Relaxed structures: R-3m LiCoO2(0001) on P3221 SiO2(01-11)

10 cells of LiCoO2(0001) on 2 of SiO2(01-11), with [1-540] along [1-213]; the film is strained by +0.4% and −2.4% in the plane and +0.7% along its normal. The learned potential PET-MAD placed the film on the substrate, for up to three pairs of terminations. DFT then relaxed up to 6 Å on each side of the interface, with the rest of the substrate held and the rest of the film rigid, and the same atoms of each slab alone.

The interface (40 Co, 40 Li, 152 O and 36 Si atoms), relaxed in r2SCAN+rVV10:
268
Lattice="-2.437 6.8404 0 -9.748 0 0 0 0 51.84" pbc="T T F"
O -11.077 5.478 6.635
O -6.203 5.478 6.635
O -7.939 3.472 7.434
O -3.066 3.472 7.434
Si -7.017 4.816 7.75
Si -2.143 4.816 7.75
O -9.861 1.616 7.9
O -4.987 1.616 7.9
Si -8.438 2.265 8.32
Si -3.564 2.265 8.32
O -7.445 0.99 8.448
O -2.571 0.99 8.448
O -8.102 5.864 8.539
O -3.228 5.864 8.539
Si -5.941 0.562 8.605
Si -1.067 0.562 8.605
O -11.042 4.306 9.107
O -6.168 4.306 9.107
O -8.648 2.708 9.88
O -3.774 2.708 9.88
O -5.596 0.84 10.551
O -0.722 0.84 10.551
Si -11.028 4.703 10.639
Si -6.154 4.703 10.639
O -10.036 5.973 10.922
O -5.162 5.973 10.922
Si -9.575 2.236 11.073
Si -4.701 2.236 11.073
O -7.569 5.136 11.274
O -2.695 5.136 11.274
O -10.605 3.386 11.502
O -5.731 3.386 11.502
Si -8.588 6.329 11.493
Si -3.714 6.329 11.493
O -8.641 1.922 12.328
O -3.767 1.922 12.328
O -8.641 6.646 13.069
O -3.767 6.646 13.069
Si -8.616 2.183 13.924
Si -3.742 2.183 13.924
O -10.51 5.115 14.072
O -5.636 5.115 14.072
O -7.656 3.445 14.244
O -2.782 3.445 14.244
Si -9.575 6.402 14.359
Si -4.701 6.402 14.359
O -10.093 2.519 14.474
O -5.219 2.519 14.474
O -8.073 0.849 14.646
O -3.199 0.849 14.646
Si -11.053 3.78 14.795
Si -6.179 3.78 14.795
O -8.641 6.158 15.65
O -3.767 6.158 15.65
O -11.078 4.042 16.39
O -6.204 4.042 16.39
Si -8.616 6.419 17.245
Si -3.742 6.419 17.245
O -8.073 2.51 17.393
O -3.199 2.51 17.393
O -5.219 0.84 17.566
O -0.345 0.84 17.566
Si -7.138 3.797 17.681
Si -2.264 3.797 17.681
O -10.093 6.755 17.796
O -5.219 6.755 17.796
O -8.073 5.085 17.968
O -3.199 5.085 17.968
Si -8.616 1.176 18.116
Si -3.742 1.176 18.116
O -6.204 3.553 18.971
O -1.33 3.553 18.971
O -8.641 1.437 19.712
O -3.767 1.437 19.712
Si -11.058 3.824 20.571
Si -6.17 3.876 20.564
O -8.174 6.802 20.58
O -5.152 5.119 20.811
Si -4.764 1.193 20.943
O -10.142 5.119 20.851
O -7.686 4.231 20.985
O -3.067 6.75 20.985
Si -9.485 1.256 21.097
O -2.781 4.127 21.159
O -10.481 2.506 21.273
O -5.639 2.513 21.265
Si -8.656 5.47 21.366
Si -3.723 5.384 21.529
O -3.814 0.825 22.189
O -8.56 1.225 22.436
O -8.657 5.804 22.933
O -6.183 4.271 23.212
O -3.904 5.492 23.159
Si -3.614 1.287 23.717
O -2.437 2.365 23.812
Si -8.504 1.258 24.066
O -10.249 4.101 24.089
Si -5.24 5.327 24.065
O -5.018 1.888 24.237
Si -6.065 3.092 24.354
Si -9.37 5.457 24.363
O -7.495 2.436 24.596
O -10.462 6.678 24.643
O -5.728 6.768 24.557
O -9.905 1.57 24.824
Si -1.25 2.865 24.87
O -5.295 4.239 25.352
O -8.383 5.457 25.574
Li -9.405 6.469 26.928
Li -9.632 1.133 27.005
Li -7.24 5.189 26.963
Li -4.74 3.928 27.137
Li -2.3 2.547 27.209
O -6.376 1.085 28.247
O -1.469 1.144 28.212
O -3.916 2.516 28.209
O -6.363 3.873 28.222
O -11.216 6.608 28.2
O -8.819 2.468 28.259
O -1.494 3.85 28.317
O -8.793 5.232 28.29
O -3.935 5.211 28.262
O -6.386 6.561 28.262
Co -7.972 1.113 29.231
Co -3.11 1.109 29.204
Co -5.549 2.475 29.208
Co -7.982 3.843 29.225
Co -10.415 5.231 29.228
Co -5.545 5.226 29.247
Co -3.101 6.588 29.205
Co -10.407 2.488 29.251
Co -3.11 3.865 29.257
Co -7.976 6.593 29.257
O -9.595 1.109 30.269
O -4.702 1.131 30.256
O -7.143 2.481 30.257
O -2.288 2.473 30.273
O -4.726 3.842 30.277
O -9.588 3.859 30.276
O -7.157 5.207 30.286
O -2.287 5.243 30.269
O -9.602 6.588 30.289
O -4.712 6.605 30.251
Li -1.479 1.117 31.549
Li -6.356 1.12 31.558
Li -8.787 2.482 31.558
Li -3.914 2.484 31.551
Li -6.348 3.851 31.551
Li -1.48 3.854 31.561
Li -8.786 5.221 31.558
Li -3.918 5.227 31.557
Li -11.227 6.595 31.556
Li -6.352 6.591 31.556
O -7.99 1.118 32.863
O -3.116 1.118 32.863
O -10.427 2.486 32.863
O -5.553 2.486 32.863
O -7.99 3.854 32.863
O -3.116 3.854 32.863
O -10.427 5.222 32.863
O -5.553 5.222 32.863
O -7.99 6.59 32.863
O -3.116 6.59 32.863
Co -9.603 1.117 33.896
Co -4.729 1.117 33.896
Co -7.166 2.486 33.896
Co -2.292 2.486 33.896
Co -9.603 3.854 33.896
Co -4.729 3.854 33.896
Co -7.166 5.222 33.896
Co -2.292 5.222 33.896
Co -9.603 6.59 33.896
Co -4.729 6.59 33.896
O -6.343 1.117 34.928
O -1.469 1.117 34.928
O -8.78 2.486 34.928
O -3.906 2.486 34.928
O -6.343 3.854 34.928
O -1.469 3.854 34.928
O -8.78 5.222 34.928
O -3.906 5.222 34.928
O -11.217 6.59 34.928
O -6.343 6.59 34.928
Li -7.978 1.118 36.221
Li -3.104 1.118 36.221
Li -10.415 2.486 36.221
Li -5.541 2.486 36.221
Li -7.978 3.854 36.221
Li -3.104 3.854 36.221
Li -10.415 5.222 36.221
Li -5.541 5.222 36.221
Li -7.978 6.59 36.221
Li -3.104 6.59 36.221
O -9.615 1.118 37.514
O -4.741 1.118 37.514
O -7.178 2.486 37.514
O -2.304 2.486 37.514
O -9.615 3.854 37.514
O -4.741 3.854 37.514
O -7.178 5.222 37.514
O -2.304 5.222 37.514
O -9.615 6.59 37.514
O -4.741 6.59 37.514
Co -6.354 1.117 38.547
Co -1.48 1.117 38.547
Co -8.791 2.486 38.547
Co -3.917 2.486 38.547
Co -6.354 3.854 38.547
Co -1.48 3.854 38.547
Co -8.791 5.222 38.547
Co -3.917 5.222 38.547
Co -11.228 6.59 38.547
Co -6.354 6.59 38.547
O -7.967 1.117 39.58
O -3.093 1.117 39.58
O -10.404 2.486 39.58
O -5.53 2.486 39.58
O -7.967 3.854 39.58
O -3.093 3.854 39.58
O -10.404 5.222 39.58
O -5.53 5.222 39.58
O -7.967 6.59 39.58
O -3.093 6.59 39.58
Li -9.604 1.115 40.893
Li -4.727 1.119 40.886
Li -7.164 2.487 40.886
Li -2.293 2.483 40.893
Li -9.601 3.856 40.886
Li -4.73 3.851 40.893
Li -7.167 5.22 40.893
Li -2.29 5.224 40.886
Li -9.604 6.588 40.893
Li -4.727 6.592 40.886
O -6.38 1.105 42.2
O -1.489 1.13 42.186
O -8.817 2.473 42.2
O -3.926 2.498 42.186
O -1.506 3.841 42.2
O -6.363 3.866 42.186
O -8.8 5.235 42.186
O -3.943 5.209 42.2
O -11.237 6.603 42.186
O -6.38 6.577 42.2
Co -7.981 1.125 43.241
Co -3.114 1.109 43.199
Co -10.417 2.493 43.241
Co -5.551 2.477 43.199
Co -7.988 3.845 43.199
Co -3.107 3.861 43.241
Co -10.425 5.213 43.199
Co -5.543 5.229 43.241
Co -7.98 6.597 43.241
Co -3.114 6.581 43.199
O -4.717 1.124 44.214
O -7.154 2.492 44.214
O -9.591 3.86 44.214
O -2.28 5.228 44.214
O -4.717 6.596 44.214
O -9.609 1.104 44.269
O -2.298 2.472 44.269
O -4.735 3.84 44.269
O -7.172 5.208 44.269
O -9.609 6.576 44.269
Li -1.484 1.08 45.161
Li -3.921 2.448 45.161
Li -6.358 3.816 45.161
Li -8.795 5.184 45.161
Li -11.232 6.552 45.161

The strained slab of R-3m LiCoO2(0001) alone (40 Co, 40 Li and 80 O atoms), relaxed in r2SCAN+rVV10:
160
Lattice="-2.437 6.8404 0 -9.748 0 0 0 0 32" pbc="T T F"
Li -9.622 1.144 7.061
Li -2.311 2.512 7.061
Li -4.748 3.88 7.061
Li -7.185 5.248 7.061
Li -9.622 6.616 7.061
O -6.377 1.117 8.011
O -1.484 1.141 7.964
O -8.813 2.485 8.011
O -3.921 2.509 7.964
O -6.358 3.877 7.964
O -1.503 3.853 8.011
O -8.795 5.245 7.964
O -3.939 5.221 8.011
O -11.232 6.613 7.964
O -6.377 6.589 8.011
Co -7.978 1.135 9.027
Co -3.114 1.117 8.996
Co -10.415 2.503 9.027
Co -5.551 2.485 8.996
Co -7.988 3.853 8.995
Co -3.104 3.871 9.027
Co -10.425 5.221 8.995
Co -5.541 5.239 9.027
Co -7.978 6.608 9.027
Co -3.114 6.59 8.996
O -9.601 1.116 10.05
O -4.715 1.137 10.034
O -7.152 2.505 10.034
O -2.29 2.484 10.05
O -9.589 3.873 10.034
O -7.164 5.22 10.05
O -2.277 5.241 10.034
O -4.715 6.609 10.034
O -4.728 3.852 10.05
O -9.601 6.588 10.05
Li -6.365 1.122 11.349
Li -1.484 1.128 11.338
Li -8.803 2.49 11.349
Li -3.92 2.496 11.338
Li -6.358 3.863 11.338
Li -1.491 3.859 11.349
Li -8.795 5.232 11.338
Li -3.929 5.227 11.349
Li -11.232 6.6 11.338
Li -6.366 6.594 11.349
O -8 1.124 12.642
O -3.126 1.124 12.642
O -10.437 2.492 12.642
O -5.563 2.492 12.642
O -8 3.86 12.642
O -3.126 3.86 12.642
O -10.437 5.228 12.642
O -5.563 5.228 12.642
O -8 6.596 12.642
O -3.126 6.596 12.642
Co -9.613 1.123 13.675
Co -4.739 1.123 13.675
Co -7.176 2.491 13.675
Co -2.302 2.491 13.675
Co -9.613 3.86 13.675
Co -4.739 3.86 13.675
Co -7.176 5.228 13.675
Co -2.302 5.228 13.675
Co -9.613 6.596 13.675
Co -4.739 6.596 13.675
O -6.352 1.123 14.707
O -1.478 1.123 14.707
O -8.789 2.491 14.707
O -3.915 2.491 14.707
O -6.352 3.86 14.707
O -1.478 3.86 14.707
O -8.789 5.228 14.707
O -3.915 5.228 14.707
O -11.226 6.596 14.707
O -6.352 6.596 14.707
Li -7.988 1.124 16.001
Li -3.114 1.124 16.001
Li -10.425 2.492 16.001
Li -5.551 2.492 16.001
Li -7.988 3.86 16.001
Li -3.114 3.86 16.001
Li -10.425 5.228 16.001
Li -5.551 5.228 16.001
Li -7.988 6.596 16.001
Li -3.114 6.596 16.001
O -9.624 1.124 17.293
O -4.75 1.124 17.293
O -7.187 2.492 17.293
O -2.313 2.492 17.293
O -9.624 3.86 17.293
O -4.75 3.86 17.293
O -7.187 5.228 17.293
O -2.313 5.228 17.293
O -9.624 6.596 17.293
O -4.75 6.596 17.293
Co -6.363 1.123 18.326
Co -1.489 1.123 18.326
Co -8.8 2.491 18.326
Co -3.926 2.491 18.326
Co -6.363 3.86 18.326
Co -1.489 3.86 18.326
Co -8.8 5.228 18.326
Co -3.926 5.228 18.326
Co -11.237 6.596 18.326
Co -6.363 6.596 18.326
O -7.977 1.123 19.358
O -3.103 1.123 19.358
O -10.414 2.491 19.358
O -5.54 2.491 19.358
O -7.977 3.86 19.358
O -3.103 3.86 19.358
O -10.414 5.228 19.358
O -5.54 5.228 19.358
O -7.977 6.596 19.358
O -3.103 6.596 19.358
Li -9.614 1.121 20.672
Li -4.737 1.125 20.665
Li -7.174 2.494 20.665
Li -2.303 2.489 20.672
Li -9.611 3.862 20.665
Li -4.74 3.857 20.672
Li -7.177 5.226 20.672
Li -2.3 5.23 20.665
Li -9.614 6.593 20.672
Li -4.737 6.598 20.665
O -6.389 1.111 21.98
O -1.499 1.136 21.965
O -8.826 2.479 21.98
O -3.936 2.504 21.965
O -1.515 3.847 21.98
O -6.373 3.872 21.965
O -8.81 5.241 21.965
O -3.952 5.215 21.98
O -11.247 6.609 21.965
O -6.389 6.583 21.98
Co -7.99 1.131 23.02
Co -3.124 1.115 22.978
Co -10.427 2.499 23.02
Co -5.561 2.483 22.978
Co -7.998 3.851 22.978
Co -3.116 3.867 23.02
Co -10.435 5.219 22.978
Co -5.553 5.235 23.02
Co -7.99 6.603 23.02
Co -3.124 6.587 22.978
O -9.618 1.11 24.048
O -4.727 1.13 23.993
O -7.164 2.498 23.993
O -2.307 2.478 24.048
O -4.744 3.846 24.048
O -9.601 3.866 23.993
O -7.181 5.214 24.048
O -2.29 5.234 23.993
O -9.618 6.582 24.048
O -4.727 6.603 23.993
Li -1.493 1.086 24.94
Li -3.93 2.454 24.94
Li -6.367 3.822 24.94
Li -8.804 5.19 24.94
Li -11.241 6.558 24.94
